Relaxed point defects in K5Hf4Au3O12 (C2/m)

Each is one defect in a periodic cell, named by the atoms that it adds and removes. Nearby atoms may have rearranged, and its site needn't be the most stable one. Unless it was free, the lattice is the bulk crystal's, which may come from another functional.

One O vacancy (Au9Hf12K15O35, charge +2), loosely relaxed in r2SCAN:
71
Lattice="-8.7361 -5.0834 -0.0525 -8.7361 5.0834 -0.0525 -0.052 0 -12.4479" pbc="T T T"
K -14.596 -1.517 -12.529
K -8.749 -1.521 -12.492
K -8.712 1.51 -12.47
K -8.803 5.044 -12.453
K -2.95 -1.597 -12.3
O -9.588 -3.101 -10.56
O -12.494 -1.963 -10.559
O -6.717 -1.974 -10.616
O -15.888 0.014 -10.53
O -10.052 0.003 -10.505
O -4.339 0.061 -10.523
O -6.673 2.033 -10.522
O -9.543 3.024 -10.527
O -12.365 2.289 -9.93
Hf -10.736 -1.759 -9.453
Hf -5.149 -1.54 -9.492
Hf -7.884 -3.416 -9.425
Hf -10.56 1.578 -9.396
Hf -4.917 1.755 -9.445
Hf -7.8 3.424 -9.446
K -13.673 0.075 -8.689
K -2.194 -0.228 -8.557
K -7.872 0.02 -8.457
O -11.956 -2.947 -8.294
O -6.222 -2.789 -8.261
O -17.057 0.024 -8.293
O -9.085 -2.211 -8.249
O -11.08 -0.073 -8.223
O -5.266 0.039 -8.192
O -9.081 2.267 -8.196
O -6.166 2.925 -8.237
Au -11.671 2.554 -6.382
Au -11.641 -2.956 -6.277
Au -5.754 -2.774 -6.283
Au -11.677 -0.099 -6.27
Au -8.721 -2.17 -6.246
Au -0.117 0.039 -6.194
Au -5.796 0.085 -6.206
Au -8.808 2.264 -6.198
Au -5.855 2.987 -6.235
O -11.324 -2.84 -4.282
O -5.441 -2.763 -4.286
O -8.398 -2.211 -4.263
O -12.231 0.019 -4.316
O -6.385 0.056 -4.27
O -0.596 0.022 -4.209
O -8.444 2.272 -4.222
O -11.303 2.882 -4.176
O -5.526 2.915 -4.243
K -15.47 0.076 -3.948
K -9.649 0.022 -3.828
K -3.809 0.004 -3.806
Hf -9.688 -3.376 -3.055
Hf -12.608 -1.675 -3.098
Hf -6.769 -1.65 -3.077
Hf -12.568 1.735 -3.062
Hf -6.785 1.743 -3.05
Hf -9.711 3.417 -3.007
O -7.92 -3.057 -1.978
O -10.846 -1.983 -1.983
O -13.237 0.012 -2.025
O -7.436 0.02 -2.021
O -5.017 2.023 -1.957
O -5.032 -1.997 -1.938
O -1.615 0.036 -1.916
O -10.844 2.003 -1.876
O -7.918 3.104 -1.921
K -11.525 -0.072 -0.155
K -5.741 0.049 -0.153
K -14.712 1.488 -0.217
K -2.916 1.526 -0.021

One O vacancy (Au9Hf12K15O35, charge +1, atomic moments summing to 0.8 μB), loosely relaxed in r2SCAN:
71
Lattice="-8.7361 -5.0834 -0.0525 -8.7361 5.0834 -0.0525 -0.052 0 -12.4479" pbc="T T T"
K -14.593 -1.506 -12.521
K -8.762 -1.504 -12.491
K -2.965 1.518 -12.46
K -8.779 5.052 -12.486
K -8.739 1.534 -12.447
K -2.95 -1.583 -12.317
O -9.583 -3.078 -10.566
O -12.49 -1.965 -10.567
O -6.687 -1.948 -10.573
O -15.888 0.027 -10.542
O -10.067 0.037 -10.471
O -4.312 0.045 -10.486
O -6.668 2.036 -10.529
O -9.567 3.065 -10.495
O -12.407 2.208 -10.088
Hf -7.872 -3.41 -9.425
Hf -10.74 -1.726 -9.446
Hf -5.094 -1.574 -9.435
Hf -4.919 1.752 -9.429
Hf -7.798 3.421 -9.436
Hf -10.606 1.628 -9.337
K -2.125 -0.097 -8.662
K -13.67 0.067 -8.659
K -7.879 -0.019 -8.551
O -11.98 -2.901 -8.284
O -6.234 -2.813 -8.251
O -17.026 0.02 -8.291
O -9.104 -2.233 -8.245
O -11.085 -0.064 -8.203
O -5.312 0.057 -8.19
O -9.005 2.216 -8.215
O -6.155 2.934 -8.236
Au -11.692 2.669 -6.679
Au -11.646 -2.933 -6.269
Au -5.781 -2.818 -6.259
Au -8.739 -2.167 -6.237
Au -11.663 -0.043 -6.237
Au -0.105 0.019 -6.198
Au -5.873 0.071 -6.214
Au -8.764 2.209 -6.205
Au -5.837 2.986 -6.225
O -11.327 -2.842 -4.262
O -5.462 -2.792 -4.255
O -12.227 0.015 -4.285
O -6.405 0.038 -4.253
O -8.404 -2.219 -4.242
O -0.605 0.014 -4.215
O -8.432 2.249 -4.216
O -11.3 2.834 -4.211
O -5.52 2.902 -4.222
K -3.794 -0.027 -3.935
K -15.481 0.056 -3.935
K -9.646 0.01 -3.828
Hf -9.694 -3.385 -3.053
Hf -12.609 -1.679 -3.075
Hf -6.766 -1.665 -3.056
Hf -12.561 1.735 -3.082
Hf -6.783 1.732 -3.029
Hf -9.732 3.391 -3.041
O -7.923 -3.07 -1.951
O -10.841 -1.988 -1.961
O -13.24 0.004 -2.003
O -7.433 0.013 -1.989
O -5.023 -1.985 -1.928
O -1.622 0.019 -1.928
O -10.838 1.994 -1.869
O -5.016 2.016 -1.93
O -7.923 3.092 -1.92
K -14.655 1.516 -0.168
K -11.55 -0.034 -0.112
K -5.742 0.043 -0.109

One Hf vacancy (Au9Hf11K15O36, charge -4), loosely relaxed in r2SCAN:
71
Lattice="-8.7361 -5.0834 -0.0525 -8.7361 5.0834 -0.0525 -0.052 0 -12.4479" pbc="T T T"
K -14.577 -1.52 -12.461
K -8.736 -4.998 -12.439
K -8.763 1.525 -12.396
K -2.939 -1.41 -12.168
K -14.283 1.519 -12.181
K -6.104 -0.243 -12.107
O -7.182 -2.246 -10.831
O -12.029 1.643 -10.847
O -4.224 0.471 -10.722
O -9.809 -3.242 -10.584
O -12.506 -1.765 -10.623
O -9.836 -0.141 -10.531
O -15.889 -0.049 -10.536
O -6.719 2.025 -10.54
O -9.529 3.101 -10.538
Hf -7.941 -3.442 -9.473
Hf -10.74 -1.718 -9.53
Hf -10.612 1.584 -9.497
Hf -4.904 1.809 -9.466
Hf -7.818 3.394 -9.38
K -7.532 -0.298 -8.958
K -13.573 0.423 -8.999
K -2.443 -0.174 -8.88
O -11.951 -2.867 -8.325
O -9.162 -2.2 -8.283
O -11.127 -0.102 -8.274
O -8.792 1.925 -8.298
O -6.058 3.285 -8.306
O -8.617 4.975 -8.305
O -6.539 -3.008 -8.159
O -11.71 2.592 -8.211
O -5.312 0.454 -8.089
Au -11.656 -2.99 -6.334
Au -5.905 -2.849 -6.283
Au -8.784 -2.122 -6.295
Au -11.759 -0.06 -6.337
Au -0.34 -0.062 -6.284
Au -8.562 2.041 -6.283
Au -11.502 2.803 -6.261
Au -5.755 3.148 -6.31
Au -5.902 0.2 -6.22
O -11.382 -2.9 -4.292
O -8.43 -2.192 -4.257
O -12.266 0.031 -4.307
O -5.472 -2.766 -4.227
O -6.427 0.025 -4.211
O -0.658 -0.016 -4.235
K -15.525 0.076 -4.16
O -8.404 2.259 -4.218
O -11.307 2.834 -4.206
O -5.548 2.917 -4.246
K -3.838 -0.053 -3.959
K -9.669 0.04 -3.999
Hf -9.706 -3.384 -3.116
Hf -12.628 -1.669 -3.14
Hf -6.782 -1.68 -3.011
Hf -12.625 1.716 -3.035
Hf -6.777 1.711 -3.017
Hf -9.7 3.398 -3.01
O -10.822 -1.95 -2.08
O -7.941 -3.117 -2.018
O -13.238 0.002 -2.01
O -5.013 2.039 -1.969
O -5.054 -2.021 -1.88
O -7.433 0.011 -1.936
O -1.596 0.028 -1.93
O -10.861 2.04 -1.909
O -7.938 3.089 -1.907
K -8.858 -1.65 -0.075
K -11.445 -0.077 -0.126
K -2.954 1.653 -0.066

One Au vacancy (Au8Hf12K15O36, charge -1), loosely relaxed in r2SCAN:
71
Lattice="-8.7361 -5.0834 -0.0525 -8.7361 5.0834 -0.0525 -0.052 0 -12.4479" pbc="T T T"
K -11.703 -0.001 -12.486
K -2.951 -1.53 -12.435
K -2.953 1.528 -12.437
O -15.795 -0.002 -10.709
O -9.508 -3.069 -10.591
O -12.423 -1.992 -10.575
O -6.579 -1.985 -10.591
O -4.232 -0.002 -10.551
O -12.423 1.987 -10.576
O -6.578 1.981 -10.59
O -9.508 3.064 -10.588
O -10.03 -0.002 -10.521
Hf -7.752 -3.441 -9.486
Hf -10.666 -1.725 -9.467
Hf -4.831 -1.671 -9.464
Hf -10.667 1.719 -9.467
Hf -4.83 1.667 -9.464
Hf -7.751 3.437 -9.485
K -13.629 -0.001 -8.763
K -7.805 -0.003 -8.727
O -16.75 -0.002 -8.405
O -11.917 -2.918 -8.292
O -6.106 -2.845 -8.309
O -9.022 -2.252 -8.282
O -11.065 -0.004 -8.257
O -9.022 2.247 -8.282
O -6.104 2.842 -8.308
O -11.919 2.91 -8.293
O -5.246 -0.002 -8.231
K -1.693 -0.005 -7.716
Au -5.804 -2.858 -6.305
Au -8.76 -2.217 -6.278
Au -11.671 -0.004 -6.294
Au -5.845 0.001 -6.261
Au -8.756 2.211 -6.278
Au -11.712 2.854 -6.25
Au -5.805 2.862 -6.304
Au -11.714 -2.862 -6.249
K -15.824 0.001 -4.84
O -5.598 -2.914 -4.262
O -8.494 -2.25 -4.274
O -12.27 -0.001 -4.324
O -6.45 0 -4.298
O -8.495 2.249 -4.274
O -5.6 2.915 -4.261
O -11.413 -2.846 -4.246
O -11.411 2.842 -4.246
O -0.766 -0.002 -4.149
K -9.713 0 -3.826
K -3.889 -0.002 -3.789
Hf -9.765 -3.44 -3.07
Hf -12.686 -1.669 -3.091
Hf -6.85 -1.722 -3.088
Hf -12.686 1.668 -3.09
Hf -6.851 1.722 -3.088
Hf -9.765 3.437 -3.069
O -8.008 -3.068 -1.967
O -10.938 -1.984 -1.966
O -5.093 -1.989 -1.979
O -13.286 -0.001 -2.005
O -7.488 -0.001 -2.035
O -10.938 1.982 -1.965
O -5.093 1.988 -1.981
O -8.009 3.067 -1.965
O -1.722 -0.001 -1.847
K -14.566 -1.53 -0.12
K -8.733 -1.511 -0.055
K -5.817 -0.002 -0.069
K -14.567 1.527 -0.121
K -8.733 1.509 -0.054
K -8.734 5.082 -0.053

One interstitial O atom (Au9Hf12K15O37, charge -2), loosely relaxed in r2SCAN:
73
Lattice="-8.7361 -5.0834 -0.0525 -8.7361 5.0834 -0.0525 -0.052 0 -12.4479" pbc="T T T"
K -8.586 -1.545 -12.41
K -8.585 1.548 -12.41
K -14.317 -1.465 -12.318
K -14.318 1.469 -12.319
O -9.644 -3.072 -10.669
O -12.527 -2.408 -10.725
O -12.527 2.412 -10.726
O -9.642 3.078 -10.671
O -6.736 -2.034 -10.583
O -15.976 0.002 -10.585
O -9.696 0.003 -10.568
O -6.735 2.037 -10.583
O -4.399 0.001 -10.481
O -12.125 0.002 -10.295
Hf -10.923 -1.539 -9.632
Hf -10.924 1.542 -9.633
Hf -7.956 -3.377 -9.501
Hf -7.956 3.38 -9.502
Hf -5.003 -1.675 -9.448
Hf -5.002 1.678 -9.448
K -2.18 0 -8.712
K -7.975 0.002 -8.598
O -17.081 0.002 -8.352
O -6.319 -2.855 -8.259
O -12.13 -2.749 -8.314
O -9.229 -2.248 -8.334
K -13.748 0.001 -8.342
O -9.229 2.252 -8.334
O -12.133 2.751 -8.313
O -6.319 2.857 -8.259
O -5.337 0.001 -8.182
O -10.892 0.002 -8.141
Au -11.781 -2.895 -6.329
Au -5.976 -2.904 -6.254
Au -8.881 -2.137 -6.33
Au -0.117 0.003 -6.283
Au -8.878 2.142 -6.33
Au -11.785 2.897 -6.329
Au -5.976 2.906 -6.254
Au -11.484 0.002 -6.224
Au -5.892 0.001 -6.235
O -11.409 -2.883 -4.304
O -8.474 -2.192 -4.298
O -12.211 0.001 -4.285
O -6.443 0.001 -4.259
O -0.62 0.002 -4.296
O -8.473 2.196 -4.298
O -11.41 2.887 -4.304
O -5.568 -2.878 -4.239
O -5.568 2.88 -4.239
K -15.536 0.001 -3.96
K -3.881 0.002 -3.877
K -9.666 0.002 -3.776
Hf -9.733 -3.384 -3.153
Hf -9.733 3.386 -3.153
Hf -12.647 -1.695 -3.108
Hf -6.825 -1.705 -3.067
Hf -12.647 1.696 -3.108
Hf -6.825 1.708 -3.066
O -7.981 -3.097 -2.026
O -10.875 -2.014 -2.035
O -5.068 -2.004 -1.952
O -13.251 0.001 -2.021
O -7.462 0.001 -1.998
O -1.609 0.001 -2.025
O -10.875 2.015 -2.037
O -5.068 2.006 -1.952
O -7.981 3.099 -2.027
K -17.264 -0.001 -0.271
K -11.281 0.001 -0.287
K -5.707 0.002 -0.112
K -2.742 -1.44 -0.033
K -2.741 1.44 -0.029

One interstitial K atom (Au9Hf12K16O36, charge +1), relaxed in r2SCAN:
73
Lattice="-8.7361 -5.0834 -0.0525 -8.7361 5.0834 -0.0525 -0.052 0 -12.4479" pbc="T T T"
K -5.883 -0.014 -12.477
O -9.573 -3.108 -10.592
O -12.481 -2.038 -10.61
O -15.966 -0.017 -10.608
O -10.023 -0.018 -10.596
O -12.484 2.003 -10.61
O -9.573 3.072 -10.595
O -6.657 -2.025 -10.538
O -4.261 -0.017 -10.481
O -6.655 1.991 -10.541
Hf -7.831 -3.411 -9.474
Hf -10.741 -1.709 -9.529
Hf -10.743 1.675 -9.53
Hf -7.832 3.375 -9.476
Hf -4.902 -1.706 -9.424
Hf -4.902 1.671 -9.424
K -13.713 -0.021 -9.275
K -7.805 -0.016 -8.919
K -2.025 -0.015 -8.689
O -11.296 -0.015 -8.454
O -11.99 -2.876 -8.291
O -6.16 -2.929 -8.266
O -9.083 -2.245 -8.294
O -16.943 -0.019 -8.296
O -9.086 2.208 -8.296
O -11.988 2.847 -8.293
O -6.166 2.887 -8.266
O -5.314 -0.018 -8.219
Au -9.983 -0.023 -6.651
K -12.9 -0.018 -6.452
Au -11.673 -2.959 -6.283
Au -8.723 -2.262 -6.274
Au -5.913 -0.019 -6.259
Au -8.73 2.224 -6.275
Au -11.676 2.929 -6.284
Au -8.773 5.065 -6.276
Au -5.95 -2.85 -6.237
Au -5.954 2.811 -6.237
O -11.387 -2.876 -4.28
O -8.459 -2.254 -4.27
O -6.457 -0.017 -4.284
O -0.621 -0.016 -4.27
O -8.462 2.217 -4.271
O -11.39 2.847 -4.281
O -5.552 -2.899 -4.233
O -5.552 2.866 -4.233
O -12.186 -0.016 -4.115
K -15.557 -0.017 -3.775
K -3.893 -0.014 -3.813
K -9.687 -0.018 -3.633
Hf -9.751 -3.406 -3.09
Hf -12.642 -1.675 -3.061
Hf -6.809 -1.708 -3.052
Hf -12.642 1.642 -3.062
Hf -6.809 1.674 -3.054
Hf -9.751 3.373 -3.093
O -7.988 -3.1 -1.984
O -10.885 -2.022 -1.972
O -7.461 -0.016 -1.991
O -1.66 -0.017 -1.997
O -10.884 1.989 -1.975
O -7.987 3.067 -1.987
O -5.087 -1.994 -1.933
O -13.382 -0.016 -1.931
O -5.087 1.961 -1.934
K -14.642 -1.553 -0.12
K -8.741 -1.547 -0.062
K -11.636 -0.018 -0.094
K -14.637 1.522 -0.115
K -8.745 1.512 -0.068
K -2.961 -1.528 -0.037
K -0.061 -0.018 -0.008
K -2.961 1.492 -0.037

One interstitial Hf atom (Au9Hf13K15O36, charge +4), loosely relaxed in r2SCAN:
73
Lattice="-8.7361 -5.0834 -0.0525 -8.7361 5.0834 -0.0525 -0.052 0 -12.4479" pbc="T T T"
K -14.556 1.5 -12.462
K -8.838 5.038 -12.466
K -8.745 -1.532 -12.445
K -2.851 1.491 -12.45
O -12.482 -2.036 -10.596
O -15.965 0.016 -10.571
O -12.529 2.032 -10.555
O -6.7 2.02 -10.644
O -9.609 3.091 -10.569
O -9.614 -3.065 -10.506
O -6.676 -2.011 -10.506
O -10.113 -0.023 -10.478
O -4.311 -0.011 -10.52
Hf -4.971 1.698 -9.693
Hf -7.888 3.413 -9.497
Hf -7.853 -3.382 -9.444
Hf -4.906 -1.706 -9.438
Hf -10.749 -1.649 -9.444
Hf -10.757 1.714 -9.448
K -13.715 0.011 -9.063
K -7.848 -0.007 -8.852
K -2.076 0.074 -8.704
O -16.983 -0.012 -8.29
O -11.251 0.02 -8.271
O -9.071 2.18 -8.307
O -6.167 2.835 -8.294
O -11.99 2.937 -8.287
O -6.155 -2.858 -8.23
O -9.115 -2.179 -8.235
O -12.224 -2.787 -8.143
O -5.301 0.173 -8.137
Hf -5.194 2.166 -6.722
Au -11.351 -2.987 -6.256
Au -5.799 -2.997 -6.254
Au -8.678 -2.164 -6.261
Au -11.857 -0.021 -6.346
Au -8.698 2.115 -6.334
Au -11.65 2.94 -6.299
Au -6.01 -0.235 -6.238
Au -8.718 5.048 -6.245
Au -14.77 -0.509 -5.959
O -5.476 2.686 -4.766
O -12.262 -0.06 -4.363
O -8.421 2.174 -4.351
O -5.553 -2.985 -4.252
O -11.249 -2.948 -4.274
O -8.4 -2.303 -4.265
O -6.46 -0.145 -4.312
O -11.342 2.812 -4.319
O -0.479 -0.049 -4.229
K -9.669 -0.063 -3.973
K -3.85 -0.06 -3.774
K -15.531 -0.064 -3.215
Hf -6.851 1.593 -3.165
Hf -9.657 -3.465 -3.056
Hf -12.526 -1.73 -3.14
Hf -12.59 1.637 -3.108
Hf -9.704 3.316 -3.116
Hf -6.798 -1.79 -3.041
O -5.082 2.036 -2.22
O -13.178 -0.077 -2.051
O -7.429 -0.026 -2.066
O -5.024 -2.083 -1.979
O -10.873 -2.045 -2.015
O -1.599 -0.074 -2.001
O -10.846 1.941 -2.028
O -7.952 2.952 -2.022
O -7.954 -3.107 -1.908
K -14.606 -1.567 -0.232
K -5.751 -0.065 -0.166
K -11.56 -0.041 -0.119
K -8.75 1.49 -0.066
K -2.901 -1.588 -0.043

One interstitial Hf atom (Au9Hf13K15O36, charge +2), relaxed in r2SCAN:
73
Lattice="-8.7361 -5.0834 -0.0525 -8.7361 5.0834 -0.0525 -0.052 0 -12.4479" pbc="T T T"
K -8.772 -1.482 -12.498
K -11.705 0.046 -12.452
K -2.924 1.555 -12.418
O -9.615 -3.026 -10.586
O -6.678 -1.965 -10.552
O -15.966 0.06 -10.624
O -12.504 2.053 -10.577
O -9.619 3.119 -10.649
O -12.537 -1.988 -10.545
O -10.113 0.038 -10.487
O -6.663 2.102 -10.51
O -4.285 0.076 -10.437
Hf -7.918 3.463 -9.614
Hf -7.852 -3.328 -9.489
Hf -10.793 -1.658 -9.458
Hf -10.809 1.729 -9.458
Hf -4.932 -1.671 -9.403
Hf -4.944 1.69 -9.388
K -7.856 0.03 -9.137
K -13.852 -0.07 -8.867
K -2.038 0.064 -8.753
O -12.049 -2.855 -8.251
O -6.16 -2.888 -8.274
O -9.106 -2.207 -8.292
O -16.963 0.018 -8.328
O -11.394 0.044 -8.331
O -9.121 2.394 -8.285
O -11.987 2.968 -8.288
O -5.434 0.016 -8.231
O -6.454 2.776 -8.042
Hf -8.12 2.468 -6.499
Au -9.264 0.228 -6.423
Au -8.797 -5.06 -6.318
Au -11.562 -2.885 -6.272
Au -5.736 -2.922 -6.277
Au -8.606 -2.304 -6.287
Au -11.975 0.039 -6.312
Au -6.078 0.046 -6.286
Au -11.538 2.955 -6.309
Au -5.544 3.016 -6.18
O -8.251 2.441 -4.466
O -11.251 -2.774 -4.265
O -5.426 -2.776 -4.27
O -8.328 -2.25 -4.262
O -12.25 0.032 -4.285
O -6.411 0.064 -4.265
O -0.554 0.05 -4.309
O -11.238 2.853 -4.322
O -5.375 2.904 -4.185
K -3.792 0.037 -4.005
K -15.415 0.063 -3.923
K -9.632 0.058 -3.536
Hf -9.638 -3.345 -3.08
Hf -6.724 -1.648 -3.06
Hf -12.559 1.747 -3.093
Hf -9.64 3.441 -3.135
Hf -12.528 -1.642 -3.025
Hf -6.707 1.746 -3.047
O -7.884 -3.03 -1.951
O -4.972 -1.955 -1.958
O -1.558 0.015 -2.042
O -13.193 0.059 -2.001
O -7.377 0.059 -1.987
O -10.788 2.061 -2.009
O -7.912 3.087 -2.012
O -10.773 -1.975 -1.939
O -4.987 2.043 -1.92
K -8.694 -5.013 -0.148
K -14.537 -1.477 -0.089
K -5.74 0.039 -0.061
K -8.774 1.547 -0.119
K -14.548 1.584 -0.1
K -2.893 -1.481 -0.038

One interstitial Hf atom (Au9Hf13K15O36, charge +1, atomic moments summing to 0.8 μB), loosely relaxed in r2SCAN:
73
Lattice="-8.7361 -5.0834 -0.0525 -8.7361 5.0834 -0.0525 -0.052 0 -12.4479" pbc="T T T"
K -8.779 -1.502 -12.498
K -11.685 0.018 -12.485
K -2.961 1.532 -12.446
O -15.958 0.031 -10.662
O -9.623 -3.058 -10.601
O -12.539 -2.006 -10.581
O -6.683 -1.985 -10.574
O -12.486 2.025 -10.576
O -6.67 2.061 -10.627
O -9.614 3.058 -10.641
O -10.11 0.014 -10.498
O -4.289 0.042 -10.449
Hf -7.887 3.417 -9.624
Hf -7.852 -3.366 -9.497
Hf -10.803 -1.684 -9.475
Hf -4.93 -1.689 -9.42
Hf -10.78 1.73 -9.438
Hf -4.981 1.683 -9.402
K -7.855 -0.004 -9.128
K -13.784 -0.071 -8.988
K -2.047 0.085 -8.576
O -16.925 0 -8.366
O -6.176 -2.901 -8.293
O -12.133 -2.805 -8.26
O -9.142 -2.266 -8.301
O -11.321 0.032 -8.332
O -12.004 2.949 -8.296
O -5.404 -0.01 -8.232
O -9.1 2.443 -8.221
O -6.49 2.646 -8.161
Hf -7.83 2.499 -6.561
Au -17.376 0.015 -6.353
Au -9.107 0.289 -6.39
Au -5.811 -3.031 -6.271
Au -11.758 -2.872 -6.264
Au -8.728 -2.313 -6.285
Au -11.769 0.047 -6.292
Au -6.007 0.033 -6.283
Au -11.625 2.968 -6.307
Au -14.416 -0.828 -6.081
O -8.197 2.436 -4.494
O -5.476 -2.861 -4.251
O -11.32 -2.834 -4.273
O -8.379 -2.235 -4.264
O -12.113 0.031 -4.257
O -6.375 0.041 -4.276
O -0.508 0.043 -4.306
O -11.266 2.869 -4.328
O -5.452 2.947 -4.166
K -3.802 0.008 -3.909
K -15.513 0.072 -3.497
K -9.61 0.054 -3.515
Hf -9.625 3.418 -3.189
Hf -9.674 -3.351 -3.099
Hf -12.566 -1.665 -3.077
Hf -6.743 -1.663 -3.069
Hf -12.558 1.727 -3.111
Hf -6.697 1.745 -3.089
O -1.562 -0.014 -2.069
O -10.79 -1.999 -1.956
O -4.983 -1.964 -1.966
O -13.211 0.049 -2.016
O -7.384 0.018 -2.004
O -10.788 2.044 -2.028
O -7.925 3.059 -2.012
O -7.913 -3.038 -1.949
O -4.974 1.993 -1.92
K -8.77 -5.035 -0.115
K -14.531 -1.489 -0.118
K -5.758 0.037 -0.07
K -8.754 1.52 -0.129
K -14.545 1.575 -0.099
K -2.891 -1.514 -0.043

One interstitial Au atom (Au10Hf12K15O36, charge +1), relaxed in r2SCAN:
73
Lattice="-8.7361 -5.0834 -0.0525 -8.7361 5.0834 -0.0525 -0.052 0 -12.4479" pbc="T T T"
K -8.803 -1.547 -12.494
K -8.804 1.502 -12.497
K -0.115 -0.024 -12.424
O -9.595 -3.108 -10.575
O -12.506 -2.027 -10.614
O -6.683 -2.035 -10.573
O -15.947 -0.022 -10.582
O -12.506 1.983 -10.614
O -6.682 1.992 -10.575
O -9.595 3.062 -10.576
O -10.094 -0.022 -10.538
O -4.278 -0.022 -10.516
Hf -7.856 -3.403 -9.467
Hf -10.754 -1.714 -9.482
Hf -4.917 -1.709 -9.468
Hf -10.754 1.669 -9.482
Hf -4.917 1.665 -9.468
Hf -7.856 3.359 -9.468
K -13.679 -0.023 -9.117
K -7.869 -0.022 -8.777
K -2.053 -0.021 -8.703
O -12.011 -2.907 -8.318
O -6.193 -2.827 -8.27
O -9.108 -2.215 -8.289
O -17.003 -0.023 -8.32
O -11.212 -0.022 -8.298
O -9.108 2.17 -8.29
O -6.194 2.781 -8.27
O -12.011 2.864 -8.319
O -5.329 -0.023 -8.234
Au -11.647 -2.972 -6.314
Au -5.814 -2.65 -6.271
Au -8.781 -2.155 -6.282
Au -14.745 -0.023 -6.341
Au -11.82 -0.02 -6.338
Au -5.962 -0.025 -6.285
Au -8.78 2.109 -6.282
Au -5.813 2.603 -6.271
Au -11.65 2.933 -6.314
Au -0.074 -0.024 -6.217
O -11.357 -2.885 -4.3
O -5.523 -2.795 -4.263
O -8.454 -2.245 -4.27
O -12.285 -0.021 -4.326
O -6.49 -0.022 -4.31
O -8.453 2.204 -4.271
O -11.358 2.845 -4.301
O -5.521 2.751 -4.264
O -0.589 -0.021 -4.24
K -9.704 -0.021 -3.968
K -3.89 -0.021 -3.884
K -15.547 -0.023 -3.522
Hf -9.733 -3.409 -3.094
Hf -12.628 -1.722 -3.11
Hf -6.833 -1.708 -3.058
Hf -12.629 1.68 -3.11
Hf -6.833 1.665 -3.058
Hf -9.734 3.367 -3.095
O -7.975 -3.102 -1.967
O -10.886 -2.019 -2.003
O -5.067 -2.038 -1.952
O -13.271 -0.021 -2.04
O -7.462 -0.022 -2.007
O -1.649 -0.022 -1.985
O -10.886 1.977 -2.004
O -5.067 1.998 -1.951
O -7.976 3.058 -1.967
K -14.577 -1.537 -0.089
K -11.611 -0.023 -0.116
K -14.577 1.498 -0.088
K -2.945 -1.544 -0.04
K -5.839 -0.017 -0.043
K -2.942 1.502 -0.039

O in place of one K atom (Au9Hf12K14O37, charge +1), loosely relaxed in r2SCAN:
72
Lattice="-8.7361 -5.0834 -0.0525 -8.7361 5.0834 -0.0525 -0.052 0 -12.4479" pbc="T T T"
K -14.584 -1.512 -12.524
K -11.713 0.002 -12.503
K -5.887 0.001 -12.481
K -14.589 1.512 -12.533
O -12.448 -2.071 -10.656
O -12.447 2.07 -10.657
O -9.567 -3.076 -10.571
O -6.651 -2.021 -10.568
O -15.959 0 -10.615
O -6.653 2.018 -10.567
O -9.569 3.077 -10.573
O -10.091 0 -10.52
O -4.282 -0.001 -10.506
Hf -7.797 -3.424 -9.468
Hf -10.773 -1.698 -9.5
Hf -4.89 -1.729 -9.475
Hf -10.77 1.696 -9.5
Hf -4.891 1.729 -9.471
Hf -7.795 3.423 -9.467
K -7.835 -0.001 -8.86
K -2.027 -0.002 -8.841
O -11.975 -2.908 -8.31
O -6.146 -2.887 -8.283
O -9.077 -2.181 -8.305
O -17.005 0.002 -8.313
O -11.292 -0.003 -8.307
O -9.077 2.182 -8.309
O -11.977 2.903 -8.31
O -6.141 2.896 -8.284
O -5.309 0 -8.24
O -14.011 0.022 -6.433
Au -11.909 -0.01 -6.398
Au -11.611 -2.952 -6.324
Au -5.796 -2.896 -6.326
Au -8.74 -2.13 -6.319
Au -5.894 0.004 -6.309
Au -0.13 0.01 -6.264
Au -8.732 2.14 -6.322
Au -11.612 2.947 -6.326
Au -5.794 2.917 -6.324
O -12.23 -0.002 -4.37
O -11.314 -2.845 -4.323
O -5.484 -2.826 -4.321
O -8.407 -2.233 -4.318
O -6.418 0.004 -4.347
O -0.613 0.004 -4.283
O -8.402 2.243 -4.317
O -11.312 2.844 -4.326
O -5.485 2.836 -4.317
K -15.479 0.005 -4.004
K -9.651 0.007 -3.973
K -3.826 0 -3.884
Hf -9.688 -3.391 -3.11
Hf -12.594 -1.7 -3.125
Hf -6.783 -1.693 -3.099
Hf -12.594 1.701 -3.128
Hf -6.783 1.7 -3.099
Hf -9.685 3.395 -3.112
O -13.23 0.002 -2.092
O -7.416 0.002 -2.06
O -7.93 -3.07 -2.013
O -10.846 -2.003 -2.024
O -5.027 -2.014 -2.005
O -1.603 0.002 -2.005
O -10.846 2.006 -2.029
O -5.027 2.017 -2.001
O -7.93 3.077 -2.011
K -8.735 -1.531 -0.055
K -2.902 -1.503 -0.059
K -8.733 1.534 -0.055
K -2.904 1.501 -0.058
K -0.005 -0.002 -0.016
